Relaxed structures from a DFT study of these cases:
- the reaction C4H12NSi* + H2 → C4H13NSi + H* at a full inhibitor layer of bis(dimethylamino)dimethylsilane (bound by SiMe2(NMe2)2 + H* → SiC4H12N* + C2H7N; 1.8 per nm²) on amorphous Al2O3 with 7.2 OH per nm²
- the reaction C4H12NOSi* + H2 → C4H13NOSi + H* at a full inhibitor layer of bis(dimethylamino)dimethylsilane (bound by SiMe2(NMe2)2 + H* → SiC4H12N* + C2H7N; 1.8 per nm²) on amorphous Al2O3 with 7.2 OH per nm²
- H2 adsorbed on a full inhibitor layer of bis(dimethylamino)dimethylsilane (bound by SiMe2(NMe2)2 + H* → SiC4H12N* + C2H7N; 1.8 per nm²) on amorphous Al2O3 with 7.2 OH per nm²

They can include metastable forms and reference structures, such as a clean host or a free molecule. Learned potentials proposed many of the starting structures, and made any amorphous part.

A slab (Al36C8H36N2O61Si2), relaxed in r2SCAN+rVV10 with the first 52 atoms held:
145
Lattice="10.3634 0 0 -0.0736 10.699 0 0 0 30" pbc="T T F"
H 0.559 4.656 6
H 9.607 0.713 6.199
H 5.632 10.403 6.731
O 0.467 5.129 6.829
O 9.748 10.666 6.761
H 9.216 6.821 7.071
O 5.081 10.394 7.52
H 5.85 3.325 7.611
H 1.074 0.032 7.696
O 8.667 6.339 7.703
O 9.895 2.857 7.856
O 7.309 9.059 7.923
O 7.394 1.112 8.008
O 5.21 2.731 8.013
O 2.407 3.369 8.13
Al 9.449 4.684 8.081
Al 1.776 5.05 8.104
O 2.843 6.349 8.106
Al 8.641 10.293 8.097
O 1.708 0.529 8.281
Al 1.059 2.227 8.485
Al 5.694 1.061 8.626
O 7.882 4.029 8.639
O 9.609 8.793 8.656
Al 8.473 2.212 8.85
Al 5.698 9.097 8.78
Al 8.071 7.672 8.858
O 3.776 9.044 9.201
Al 3.864 3.176 9.336
O 0.419 4.942 9.326
O 9.387 0.712 9.424
Al 3.141 7.388 9.432
O 4.031 1.361 9.509
O 6.329 7.542 9.528
Al 2.936 10.63 9.5
O 5.972 10.427 9.972
Al 6.879 4.149 10.114
O 0.801 2.328 10.245
O 5.134 4.168 10.174
Al 10.305 8.272 10.16
O 1.593 7.613 10.329
O 9.011 7.104 10.36
O 7.605 2.534 10.503
O 2.728 4.054 10.619
Al 0.226 0.58 10.739
O 4.096 6.629 10.674
Al 0.954 4.024 10.781
O 1.936 10.629 10.955
O 7.274 5.504 11.122
Al 5.875 6.843 11.183
O 9.971 9.604 11.252
Al 4.009 4.947 11.604
Al 5.88 10.118 11.642
Al 8.892 5.934 11.702
O 10.054 4.545 11.951
Al 8.01 1.812 12.087
Al 1.991 7.262 12.083
O 9.739 1.325 12.213
O 6.366 8.453 12.204
O 4.383 10.534 12.507
O 6.882 0.549 12.579
O 2.475 5.642 12.568
O 5.235 5.97 12.616
O 0.271 7.414 12.658
Al 2.548 10.395 12.688
O 4.511 3.564 12.763
Al 10.099 9.116 12.894
O 2.722 8.535 13.068
O 7.628 3.117 13.178
O 2.311 1.421 13.334
O 8.613 5.917 13.512
O 0.871 10.228 13.535
Al 0.393 1.207 13.713
Al 3.495 2.588 13.829
Al 6.009 3.339 13.775
Al 9.673 4.356 13.807
Al 7.067 8.522 13.889
O 8.816 8.598 13.939
Al 5.355 0.234 14.043
O 0.314 2.919 14.323
Al 2.271 5.35 14.314
Al 5.131 6.153 14.319
O 5.073 1.912 14.495
O 0.549 5.511 14.537
Al 9.957 7.038 14.455
H 1.248 3.248 14.648
O 2.64 3.738 14.812
O 6.49 7.154 14.812
O 6.635 10.017 14.81
O 9.403 0.937 14.945
O 6.045 4.723 14.899
O 3.49 6.57 14.859
Al 2.834 8.327 14.941
O 3.912 9.949 14.918
Al 7.64 5.62 15.095
O 0.965 8.061 15.192
O 8.65 4.123 15.336
Al 8.054 10.674 15.699
Al 9.153 2.511 15.892
O 8.853 6.732 15.942
H 3.945 10.035 15.885
H 0.744 8.373 16.095
H 8.542 7.586 16.317
O 7.647 1.541 16.526
O 3.056 8.496 16.706
O 8.502 9.38 16.76
H 4.563 1.215 16.918
H 9.395 9.349 17.129
H 0.983 5.961 17.195
O 10.165 2.582 17.289
H 5.135 5.019 17.349
H 0.425 3.307 17.366
H 4.393 3.427 17.417
H 2.682 5.528 17.445
H 5.317 10.499 17.613
H 1.722 10.629 17.601
C 5.164 0.862 17.758
Si 6.742 1.835 17.919
C 5.08 4.094 17.938
C 1.844 6.098 17.856
H 7.445 5.33 17.964
Si 2.324 7.9 18.012
N 6.394 3.502 18.077
H 0.166 0.12 18.243
N 0.807 8.814 18.165
C 1.024 10.257 18.353
H 8.365 3.985 18.637
C 7.372 4.436 18.601
H 4.557 0.944 18.664
H 1.596 5.66 18.827
H 4.643 4.352 18.914
H 10.013 7.25 18.977
H 7.933 0.143 19.23
C 10.253 8.293 19.185
H 9.316 8.858 19.18
C 7.782 1.221 19.33
H 8.767 1.693 19.323
H 1.43 10.49 19.349
H 4.317 7.544 19.406
C 3.413 8.151 19.504
H 7.105 4.785 19.609
H 3.728 9.192 19.597
H 0.309 8.365 20.2
H 7.305 1.412 20.293
H 2.92 7.86 20.435

A slab (Al36C8H38N2O61Si2), relaxed in r2SCAN+rVV10 with the first 52 atoms held:
147
Lattice="10.3634 0 0 -0.0736 10.699 0 0 0 30" pbc="T T F"
H 0.559 4.656 6
H 9.607 0.713 6.199
H 5.632 10.403 6.731
O 0.467 5.129 6.829
O 9.748 10.666 6.761
H 9.216 6.821 7.071
O 5.081 10.394 7.52
H 5.85 3.325 7.611
H 1.074 0.032 7.696
O 8.667 6.339 7.703
O 9.895 2.857 7.856
O 7.309 9.059 7.923
O 7.394 1.112 8.008
O 5.21 2.731 8.013
O 2.407 3.369 8.13
Al 9.449 4.684 8.081
Al 1.776 5.05 8.104
O 2.843 6.349 8.106
Al 8.641 10.293 8.097
O 1.708 0.529 8.281
Al 1.059 2.227 8.485
Al 5.694 1.061 8.626
O 7.882 4.029 8.639
O 9.609 8.793 8.656
Al 8.473 2.212 8.85
Al 5.698 9.097 8.78
Al 8.071 7.672 8.858
O 3.776 9.044 9.201
Al 3.864 3.176 9.336
O 0.419 4.942 9.326
O 9.387 0.712 9.424
Al 3.141 7.388 9.432
O 4.031 1.361 9.509
O 6.329 7.542 9.528
Al 2.936 10.63 9.5
O 5.972 10.427 9.972
Al 6.879 4.149 10.114
O 0.801 2.328 10.245
O 5.134 4.168 10.174
Al 10.305 8.272 10.16
O 1.593 7.613 10.329
O 9.011 7.104 10.36
O 7.605 2.534 10.503
O 2.728 4.054 10.619
Al 0.226 0.58 10.739
O 4.096 6.629 10.674
Al 0.954 4.024 10.781
O 1.936 10.629 10.955
O 7.274 5.504 11.122
Al 5.875 6.843 11.183
O 9.971 9.604 11.252
Al 4.009 4.947 11.604
Al 5.88 10.119 11.643
Al 8.892 5.933 11.7
O 10.054 4.545 11.95
Al 8.011 1.812 12.089
Al 1.992 7.267 12.084
O 9.741 1.324 12.215
O 6.367 8.454 12.204
O 4.384 10.53 12.514
O 6.882 0.548 12.582
O 2.476 5.646 12.567
O 5.236 5.971 12.616
O 0.272 7.418 12.66
Al 2.547 10.396 12.683
O 4.514 3.565 12.762
Al 10.1 9.121 12.895
O 2.721 8.538 13.074
O 7.627 3.115 13.182
O 2.314 1.425 13.312
O 8.613 5.918 13.51
O 0.873 10.231 13.537
Al 0.398 1.21 13.717
Al 3.494 2.587 13.824
Al 6.008 3.338 13.776
Al 9.676 4.358 13.807
Al 7.068 8.523 13.888
O 8.817 8.6 13.94
Al 5.356 0.231 14.048
O 0.317 2.922 14.322
Al 2.272 5.352 14.312
Al 5.131 6.155 14.318
O 5.07 1.91 14.497
O 0.55 5.513 14.534
Al 9.957 7.04 14.451
H 1.253 3.251 14.645
O 2.641 3.74 14.805
O 6.491 7.155 14.811
O 6.639 10.016 14.815
O 9.397 0.944 14.94
O 6.045 4.723 14.9
O 3.492 6.573 14.861
O 3.922 9.934 14.937
Al 2.83 8.327 14.951
Al 7.64 5.623 15.091
O 0.96 8.062 15.193
O 8.651 4.127 15.337
Al 8.058 10.675 15.7
Al 9.145 2.513 15.89
O 8.854 6.733 15.94
H 3.965 10.019 15.904
H 2.057 0.815 15.977
H 0.748 8.358 16.103
H 8.549 7.588 16.316
H 1.583 1.237 16.377
O 7.649 1.539 16.533
O 3.024 8.482 16.725
O 8.517 9.389 16.766
H 4.575 1.2 16.939
H 1.078 5.832 17.067
H 9.404 9.373 17.15
O 10.168 2.584 17.283
H 0.399 3.332 17.368
H 4.414 3.412 17.443
H 5.164 4.999 17.353
H 2.78 5.435 17.351
H 5.337 10.486 17.629
C 5.179 0.848 17.777
C 1.917 5.969 17.756
Si 6.757 1.822 17.937
C 5.101 4.084 17.957
H 7.479 5.303 17.953
Si 2.33 7.778 18
N 6.411 3.487 18.113
N 0.775 8.605 18.24
H 1.768 10.463 18.192
C 7.395 4.426 18.615
H 9.925 6.922 18.619
H 0.05 10.582 18.563
H 4.573 0.924 18.683
H 8.384 3.968 18.667
H 1.654 5.494 18.706
C 0.95 9.981 18.727
H 4.66 4.359 18.926
C 10.152 7.893 19.06
H 9.219 8.463 19.106
H 7.967 0.119 19.216
C 7.806 1.195 19.335
H 8.786 1.676 19.333
H 4.343 7.398 19.362
C 3.431 7.988 19.49
H 7.129 4.806 19.612
H 3.731 9.03 19.619
H 1.175 10.006 19.803
H 0.133 7.742 20.094
H 7.329 1.364 20.303
H 2.949 7.655 20.413

A slab (Al36C8H36N2O61Si2), relaxed in r2SCAN+rVV10 with the first 52 atoms held:
145
Lattice="10.3634 0 0 -0.0736 10.699 0 0 0 30" pbc="T T F"
H 0.559 4.656 6
H 9.607 0.713 6.199
H 5.632 10.403 6.731
O 0.467 5.129 6.829
O 9.748 10.666 6.761
H 9.216 6.821 7.071
O 5.081 10.394 7.52
H 5.85 3.325 7.611
H 1.074 0.032 7.696
O 8.667 6.339 7.703
O 9.895 2.857 7.856
O 7.309 9.059 7.923
O 7.394 1.112 8.008
O 5.21 2.731 8.013
O 2.407 3.369 8.13
Al 9.449 4.684 8.081
Al 1.776 5.05 8.104
O 2.843 6.349 8.106
Al 8.641 10.293 8.097
O 1.708 0.529 8.281
Al 1.059 2.227 8.485
Al 5.694 1.061 8.626
O 7.882 4.029 8.639
O 9.609 8.793 8.656
Al 8.473 2.212 8.85
Al 5.698 9.097 8.78
Al 8.071 7.672 8.858
O 3.776 9.044 9.201
Al 3.864 3.176 9.336
O 0.419 4.942 9.326
O 9.387 0.712 9.424
Al 3.141 7.388 9.432
O 4.031 1.361 9.509
O 6.329 7.542 9.528
Al 2.936 10.63 9.5
O 5.972 10.427 9.972
Al 6.879 4.149 10.114
O 0.801 2.328 10.245
O 5.134 4.168 10.174
Al 10.305 8.272 10.16
O 1.593 7.613 10.329
O 9.011 7.104 10.36
O 7.605 2.534 10.503
O 2.728 4.054 10.619
Al 0.226 0.58 10.739
O 4.096 6.629 10.674
Al 0.954 4.024 10.781
O 1.936 10.629 10.955
O 7.274 5.504 11.122
Al 5.875 6.843 11.183
O 9.971 9.604 11.252
Al 4.009 4.947 11.604
Al 5.88 10.118 11.642
Al 8.892 5.934 11.702
O 10.055 4.546 11.951
Al 8.009 1.813 12.088
Al 1.991 7.263 12.083
O 9.739 1.326 12.212
O 6.366 8.453 12.204
O 4.383 10.533 12.505
O 6.881 0.548 12.58
O 2.475 5.643 12.568
O 5.235 5.97 12.616
O 0.272 7.415 12.659
Al 2.548 10.395 12.688
O 4.51 3.565 12.763
Al 10.099 9.117 12.894
O 2.723 8.535 13.069
O 7.625 3.116 13.178
O 2.311 1.422 13.334
O 8.614 5.918 13.512
O 0.871 10.229 13.535
Al 0.392 1.208 13.712
Al 3.494 2.588 13.829
Al 6.008 3.34 13.775
Al 9.677 4.359 13.809
Al 7.067 8.523 13.889
O 8.817 8.598 13.94
Al 5.356 0.235 14.041
O 0.316 2.92 14.322
Al 2.272 5.351 14.315
Al 5.132 6.154 14.319
O 5.073 1.913 14.495
O 0.551 5.512 14.539
Al 9.958 7.04 14.457
H 1.25 3.248 14.647
O 2.641 3.738 14.813
O 6.49 7.154 14.812
O 6.635 10.018 14.81
O 9.403 0.938 14.944
O 6.045 4.723 14.899
O 3.492 6.571 14.86
Al 2.835 8.328 14.941
O 3.91 9.953 14.916
Al 7.641 5.621 15.094
O 0.966 8.063 15.194
O 8.652 4.124 15.335
Al 8.053 10.675 15.698
Al 9.152 2.511 15.892
O 8.853 6.732 15.942
H 3.94 10.04 15.883
H 0.748 8.372 16.1
H 8.542 7.586 16.317
O 7.648 1.541 16.528
O 3.06 8.498 16.706
O 8.502 9.381 16.759
H 4.567 1.234 16.919
H 9.396 9.351 17.126
H 0.998 5.959 17.199
O 10.166 2.58 17.288
H 0.432 3.299 17.362
H 4.419 3.454 17.423
H 5.173 5.041 17.371
H 2.699 5.534 17.45
H 5.307 10.514 17.622
H 1.735 10.629 17.62
C 5.163 0.879 17.763
Si 6.75 1.837 17.925
C 1.858 6.1 17.861
C 5.109 4.111 17.951
H 7.485 5.328 18.008
Si 2.331 7.904 18.013
N 6.418 3.507 18.09
H 0.166 0.119 18.226
N 0.81 8.812 18.163
C 1.021 10.256 18.356
C 7.4 4.426 18.634
H 4.554 0.97 18.666
H 8.389 3.967 18.67
H 1.612 5.661 18.832
H 4.672 4.364 18.929
H 10.016 7.243 18.967
H 7.932 0.129 19.223
C 10.252 8.287 19.179
H 9.315 8.849 19.172
C 7.788 1.208 19.33
H 8.776 1.674 19.325
H 4.33 7.57 19.405
H 1.405 10.488 19.361
C 3.418 8.166 19.504
H 7.129 4.763 19.645
H 3.722 9.211 19.597
H 0.305 8.356 20.195
H 7.313 1.396 20.296
H 2.93 7.87 20.436

A slab (Al36C4H25NO60Si), relaxed in r2SCAN+rVV10 with the first 52 atoms held:
127
Lattice="10.3634 0 0 -0.0736 10.699 0 0 0 30" pbc="T T F"
H 0.559 4.656 6
H 9.607 0.713 6.199
H 5.632 10.403 6.731
O 0.467 5.129 6.829
O 9.748 10.666 6.761
H 9.216 6.821 7.071
O 5.081 10.394 7.52
H 5.85 3.325 7.611
H 1.074 0.032 7.696
O 8.667 6.339 7.703
O 9.895 2.857 7.856
O 7.309 9.059 7.923
O 7.394 1.112 8.008
O 5.21 2.731 8.013
O 2.407 3.369 8.13
Al 9.449 4.684 8.081
Al 1.776 5.05 8.104
O 2.843 6.349 8.106
Al 8.641 10.293 8.097
O 1.708 0.529 8.281
Al 1.059 2.227 8.485
Al 5.694 1.061 8.626
O 7.882 4.029 8.639
O 9.609 8.793 8.656
Al 8.473 2.212 8.85
Al 5.698 9.097 8.78
Al 8.071 7.672 8.858
O 3.776 9.044 9.201
Al 3.864 3.176 9.336
O 0.419 4.942 9.326
O 9.387 0.712 9.424
Al 3.141 7.388 9.432
O 4.031 1.361 9.509
O 6.329 7.542 9.528
Al 2.936 10.63 9.5
O 5.972 10.427 9.972
Al 6.879 4.149 10.114
O 0.801 2.328 10.245
O 5.134 4.168 10.174
Al 10.305 8.272 10.16
O 1.593 7.613 10.329
O 9.011 7.104 10.36
O 7.605 2.534 10.503
O 2.728 4.054 10.619
Al 0.226 0.58 10.739
O 4.096 6.629 10.674
Al 0.954 4.024 10.781
O 1.936 10.629 10.955
O 7.274 5.504 11.122
Al 5.875 6.843 11.183
O 9.971 9.604 11.252
Al 4.009 4.947 11.604
Al 5.881 10.116 11.639
Al 8.891 5.934 11.703
O 10.051 4.544 11.949
Al 8.012 1.815 12.087
Al 1.99 7.265 12.084
O 9.74 1.324 12.211
O 6.374 8.453 12.202
O 4.387 10.535 12.501
O 6.875 0.556 12.578
O 2.479 5.648 12.572
O 5.235 5.975 12.618
O 0.268 7.415 12.659
Al 2.553 10.396 12.686
O 4.513 3.566 12.763
Al 10.097 9.118 12.897
O 2.726 8.538 13.065
O 7.631 3.12 13.176
O 2.315 1.42 13.334
O 8.61 5.918 13.515
O 0.875 10.224 13.536
Al 0.396 1.204 13.712
Al 3.498 2.588 13.831
Al 6.013 3.344 13.776
Al 9.668 4.35 13.806
Al 7.072 8.517 13.887
Al 5.381 0.246 14.026
O 8.821 8.603 13.957
O 0.312 2.913 14.325
Al 2.271 5.355 14.318
Al 5.133 6.156 14.322
O 5.081 1.916 14.495
O 0.547 5.499 14.53
Al 9.953 7.025 14.451
H 1.251 3.249 14.641
O 2.634 3.737 14.805
O 6.492 7.156 14.817
O 6.654 10.016 14.799
O 9.397 0.934 14.93
O 6.046 4.726 14.898
O 3.496 6.572 14.875
Al 2.839 8.336 14.937
O 3.95 9.95 14.909
Al 7.64 5.62 15.11
O 0.973 8.025 15.179
O 8.649 4.119 15.336
Al 8.056 10.68 15.697
Al 9.161 2.506 15.883
O 8.863 6.73 15.944
H 3.959 10.066 15.87
H 0.828 8.274 16.099
H 8.577 7.575 16.348
O 7.649 1.547 16.52
H 2.925 8.564 16.559
O 8.497 9.413 16.804
H 4.57 0.987 16.966
H 4.664 4.652 17.095
O 10.163 2.547 17.283
H 0.471 3.223 17.361
H 4.123 3.043 17.555
H 6.932 5.353 17.559
H 9.019 9.642 17.574
H 5.5 10.346 17.577
C 5.239 0.672 17.769
C 4.773 3.864 17.849
Si 6.699 1.817 17.888
N 6.155 3.435 17.948
H 8.09 4.211 18.265
C 7.044 4.523 18.28
H 4.663 0.66 18.696
H 4.411 4.263 18.807
H 8.016 0.335 19.347
C 7.787 1.405 19.336
H 8.735 1.942 19.275
H 6.821 4.955 19.266
H 7.297 1.648 20.282

A slab (Al36C8H38N2O61Si2), relaxed in r2SCAN+rVV10 with the first 52 atoms held:
147
Lattice="10.3634 0 0 -0.0736 10.699 0 0 0 30" pbc="T T F"
H 0.559 4.656 6
H 9.607 0.713 6.199
H 5.632 10.403 6.731
O 0.467 5.129 6.829
O 9.748 10.666 6.761
H 9.216 6.821 7.071
O 5.081 10.394 7.52
H 5.85 3.325 7.611
H 1.074 0.032 7.696
O 8.667 6.339 7.703
O 9.895 2.857 7.856
O 7.309 9.059 7.923
O 7.394 1.112 8.008
O 5.21 2.731 8.013
O 2.407 3.369 8.13
Al 9.449 4.684 8.081
Al 1.776 5.05 8.104
O 2.843 6.349 8.106
Al 8.641 10.293 8.097
O 1.708 0.529 8.281
Al 1.059 2.227 8.485
Al 5.694 1.061 8.626
O 7.882 4.029 8.639
O 9.609 8.793 8.656
Al 8.473 2.212 8.85
Al 5.698 9.097 8.78
Al 8.071 7.672 8.858
O 3.776 9.044 9.201
Al 3.864 3.176 9.336
O 0.419 4.942 9.326
O 9.387 0.712 9.424
Al 3.141 7.388 9.432
O 4.031 1.361 9.509
O 6.329 7.542 9.528
Al 2.936 10.63 9.5
O 5.972 10.427 9.972
Al 6.879 4.149 10.114
O 0.801 2.328 10.245
O 5.134 4.168 10.174
Al 10.305 8.272 10.16
O 1.593 7.613 10.329
O 9.011 7.104 10.36
O 7.605 2.534 10.503
O 2.728 4.054 10.619
Al 0.226 0.58 10.739
O 4.096 6.629 10.674
Al 0.954 4.024 10.781
O 1.936 10.629 10.955
O 7.274 5.504 11.122
Al 5.875 6.843 11.183
O 9.971 9.604 11.252
Al 4.009 4.947 11.604
Al 5.88 10.119 11.643
Al 8.892 5.933 11.7
O 10.054 4.546 11.95
Al 8.012 1.812 12.089
Al 1.991 7.266 12.084
O 9.741 1.325 12.215
O 6.367 8.453 12.204
O 4.384 10.529 12.515
O 6.882 0.548 12.582
O 2.476 5.646 12.567
O 5.236 5.97 12.617
O 0.272 7.418 12.659
Al 2.547 10.396 12.684
O 4.514 3.565 12.762
Al 10.1 9.121 12.895
O 2.721 8.538 13.074
O 7.627 3.115 13.182
O 2.314 1.425 13.312
O 8.613 5.918 13.51
O 0.873 10.231 13.538
Al 0.398 1.21 13.717
Al 3.494 2.587 13.824
Al 6.008 3.338 13.776
Al 9.676 4.358 13.807
Al 7.068 8.524 13.888
O 8.816 8.6 13.94
Al 5.356 0.231 14.049
O 0.317 2.922 14.322
Al 2.272 5.352 14.312
Al 5.131 6.155 14.318
O 5.07 1.91 14.497
O 0.55 5.513 14.534
Al 9.957 7.04 14.451
H 1.253 3.251 14.645
O 2.641 3.739 14.805
O 6.491 7.155 14.812
O 6.638 10.016 14.816
O 9.397 0.944 14.941
O 6.045 4.724 14.9
O 3.491 6.572 14.861
O 3.922 9.934 14.937
Al 2.829 8.327 14.951
Al 7.64 5.623 15.091
O 0.96 8.062 15.193
O 8.65 4.127 15.337
Al 8.058 10.676 15.7
Al 9.145 2.513 15.89
O 8.854 6.734 15.94
H 3.964 10.02 15.904
H 2.058 0.817 15.977
H 0.747 8.359 16.102
H 8.548 7.589 16.315
H 1.584 1.234 16.381
O 7.649 1.539 16.534
O 3.022 8.482 16.725
O 8.517 9.389 16.766
H 4.576 1.203 16.94
H 1.079 5.829 17.063
H 9.404 9.371 17.149
O 10.167 2.585 17.284
H 2.782 5.434 17.348
H 0.399 3.332 17.367
H 4.415 3.414 17.448
H 5.166 5 17.353
H 5.337 10.488 17.631
C 5.18 0.85 17.779
C 1.918 5.967 17.753
Si 6.759 1.823 17.938
C 5.104 4.087 17.959
H 7.484 5.303 17.953
Si 2.328 7.776 17.999
N 6.414 3.489 18.114
N 0.773 8.601 18.239
H 1.765 10.46 18.197
C 7.398 4.427 18.616
H 9.924 6.917 18.614
H 0.047 10.578 18.57
H 4.574 0.927 18.685
H 8.387 3.968 18.669
H 1.654 5.491 18.703
C 0.947 9.976 18.731
H 4.665 4.364 18.929
C 10.149 7.887 19.057
H 9.216 8.456 19.103
H 7.971 0.121 19.214
C 7.808 1.196 19.335
H 8.787 1.678 19.334
H 4.34 7.397 19.363
C 3.427 7.985 19.49
H 7.131 4.808 19.612
H 3.726 9.028 19.62
H 1.172 9.997 19.807
H 0.13 7.734 20.091
H 7.331 1.363 20.304
H 2.944 7.651 20.412

A slab (Al36C8H38N2O61Si2), relaxed in r2SCAN+rVV10 with the first 52 atoms held:
147
Lattice="10.3634 0 0 -0.0736 10.699 0 0 0 30" pbc="T T F"
H 0.559 4.656 6
H 9.607 0.713 6.199
H 5.632 10.403 6.731
O 0.467 5.129 6.829
O 9.748 10.666 6.761
H 9.216 6.821 7.071
O 5.081 10.394 7.52
H 5.85 3.325 7.611
H 1.074 0.032 7.696
O 8.667 6.339 7.703
O 9.895 2.857 7.856
O 7.309 9.059 7.923
O 7.394 1.112 8.008
O 5.21 2.731 8.013
O 2.407 3.369 8.13
Al 9.449 4.684 8.081
Al 1.776 5.05 8.104
O 2.843 6.349 8.106
Al 8.641 10.293 8.097
O 1.708 0.529 8.281
Al 1.059 2.227 8.485
Al 5.694 1.061 8.626
O 7.882 4.029 8.639
O 9.609 8.793 8.656
Al 8.473 2.212 8.85
Al 5.698 9.097 8.78
Al 8.071 7.672 8.858
O 3.776 9.044 9.201
Al 3.864 3.176 9.336
O 0.419 4.942 9.326
O 9.387 0.712 9.424
Al 3.141 7.388 9.432
O 4.031 1.361 9.509
O 6.329 7.542 9.528
Al 2.936 10.63 9.5
O 5.972 10.427 9.972
Al 6.879 4.149 10.114
O 0.801 2.328 10.245
O 5.134 4.168 10.174
Al 10.305 8.272 10.16
O 1.593 7.613 10.329
O 9.011 7.104 10.36
O 7.605 2.534 10.503
O 2.728 4.054 10.619
Al 0.226 0.58 10.739
O 4.096 6.629 10.674
Al 0.954 4.024 10.781
O 1.936 10.629 10.955
O 7.274 5.504 11.122
Al 5.875 6.843 11.183
O 9.971 9.604 11.252
Al 4.009 4.947 11.604
Al 5.879 10.118 11.642
Al 8.892 5.933 11.701
O 10.056 4.546 11.951
Al 8.009 1.812 12.088
Al 1.993 7.264 12.084
O 9.738 1.326 12.212
O 6.366 8.453 12.203
O 4.383 10.532 12.508
O 6.88 0.547 12.581
O 2.477 5.644 12.57
O 5.235 5.969 12.615
O 0.274 7.416 12.66
Al 2.547 10.394 12.689
O 4.51 3.564 12.763
Al 10.1 9.118 12.894
O 2.723 8.536 13.073
O 7.624 3.115 13.178
O 2.312 1.421 13.335
O 8.617 5.918 13.511
O 0.87 10.23 13.536
Al 0.392 1.21 13.712
Al 3.495 2.588 13.829
Al 6.008 3.339 13.774
Al 9.681 4.361 13.809
Al 7.069 8.524 13.886
O 8.817 8.599 13.938
Al 5.357 0.234 14.042
O 0.318 2.922 14.321
Al 2.275 5.352 14.316
Al 5.133 6.153 14.317
O 5.073 1.912 14.494
O 0.554 5.514 14.54
Al 9.96 7.041 14.455
H 1.252 3.249 14.648
O 2.644 3.739 14.814
O 6.494 7.152 14.803
O 6.634 10.016 14.812
O 9.399 0.944 14.942
O 6.046 4.723 14.899
O 3.494 6.572 14.863
Al 2.836 8.328 14.948
O 3.912 9.948 14.924
Al 7.641 5.622 15.091
O 0.967 8.065 15.196
O 8.653 4.126 15.335
Al 8.052 10.679 15.696
Al 9.147 2.514 15.892
O 8.854 6.734 15.941
H 3.944 10.047 15.89
H 0.743 8.378 16.099
H 8.544 7.588 16.313
O 7.639 1.546 16.524
O 3.056 8.489 16.719
O 8.521 9.39 16.753
H 4.539 1.301 16.895
H 9.423 9.354 17.102
H 0.987 5.948 17.181
O 10.161 2.576 17.288
H 0.416 3.304 17.371
H 4.429 3.505 17.424
H 5.206 5.081 17.375
H 2.684 5.527 17.462
H 5.679 8.092 17.542
H 1.721 10.627 17.638
H 5.246 10.563 17.6
C 5.124 0.932 17.74
H 6.394 8.26 17.677
Si 6.732 1.852 17.913
C 1.835 6.092 17.857
C 5.13 4.151 17.953
H 7.537 5.323 17.985
Si 2.305 7.896 18.016
N 6.431 3.527 18.088
N 0.783 8.808 18.149
H 0.154 0.118 18.248
C 1.005 10.246 18.368
H 4.515 1.034 18.642
C 7.428 4.433 18.623
H 8.406 3.953 18.674
H 1.574 5.655 18.825
H 4.699 4.407 18.932
H 9.972 7.234 18.918
C 10.214 8.272 19.15
H 9.282 8.842 19.144
H 7.907 0.116 19.178
C 7.746 1.188 19.321
H 8.727 1.665 19.355
H 1.392 10.457 19.376
H 4.197 7.464 19.538
C 3.352 8.156 19.537
H 7.156 4.792 19.627
H 3.758 9.169 19.573
H 0.26 8.321 20.17
H 7.247 1.335 20.281
H 2.786 7.982 20.456
